Relaxed structures from a DFT study of gaseous HfMe(NMe2)2; name: bis(dimethylamido)(methyl)hafnium

They can include metastable forms and fragments. An ion may have rearranged or come apart. Learned potentials proposed many of the starting structures.

The neutral form of HfMe(NMe2)2 (5 C, 15 H, 1 Hf and 2 N atoms, doublet), relaxed in ωB97X-D3(BJ):
23
pbc="F F F"
Hf -0.434 0.04 0.361
C -2.098 0.314 1.846
H -2.853 -0.49 1.869
H -2.64 1.259 1.642
H -1.688 0.4 2.872
C 2.168 1.624 -0.538
N 0.986 1.488 0.284
C 0.804 2.595 1.206
H 2.134 2.539 -1.16
H 3.09 1.671 0.073
H 2.268 0.764 -1.221
H -0.111 2.452 1.811
H 1.65 2.689 1.914
H 0.696 3.562 0.677
C -1.452 -2.589 -0.685
N -0.394 -1.606 -0.826
C 0.576 -1.962 -1.839
H -2.168 -2.279 0.097
H -2.027 -2.716 -1.623
H -1.059 -3.582 -0.394
H 0.111 -2.059 -2.84
H 1.36 -1.19 -1.915
H 1.079 -2.922 -1.61

The cation of HfMe(NMe2)2 (5 C, 15 H, 1 Hf and 2 N atoms, charge +1, singlet), relaxed in ωB97X-D3(BJ):
23
pbc="F F F"
Hf 0.014 -0.341 0.973
C -1.912 0.305 1.784
H -2.515 -0.556 2.128
H -2.463 0.756 0.934
H -1.904 1.058 2.588
C 1.703 1.617 -0.895
N 1.021 1.223 0.331
C 0.945 2.299 1.325
H 1.194 2.478 -1.36
H 2.747 1.905 -0.686
H 1.706 0.79 -1.617
H 0.444 1.95 2.251
H 1.953 2.644 1.61
H 0.363 3.159 0.954
C -1.558 -2.27 -0.866
N -0.302 -1.636 -0.47
C 0.826 -1.954 -1.345
H -2.368 -1.987 -0.178
H -1.847 -1.959 -1.884
H -1.459 -3.368 -0.852
H 0.651 -1.598 -2.374
H 1.753 -1.476 -0.977
H 1.006 -3.041 -1.373

The anion of HfMe(NMe2)2 (5 C, 15 H, 1 Hf and 2 N atoms, charge -1, singlet), relaxed in ωB97X-D3(BJ):
23
pbc="F F F"
Hf -0.449 -0.256 0.724
C -1.916 0.304 2.344
H -2.914 -0.17 2.297
H -2.061 1.399 2.44
H -1.417 -0.065 3.272
C 1.447 1.929 1.613
N 1.047 1.147 0.468
C 1.747 1.512 -0.735
H 2.53 1.828 1.839
H 1.235 3.014 1.48
H 0.903 1.597 2.515
H 1.379 0.919 -1.589
H 1.605 2.584 -0.997
H 2.844 1.342 -0.654
C -1.865 -1.816 -1.731
N -0.715 -1.407 -0.974
C 0.527 -1.914 -1.512
H -2.782 -1.388 -1.292
H -1.817 -1.474 -2.789
H -1.986 -2.922 -1.753
H 0.735 -1.52 -2.534
H 1.374 -1.623 -0.86
H 0.551 -3.022 -1.571
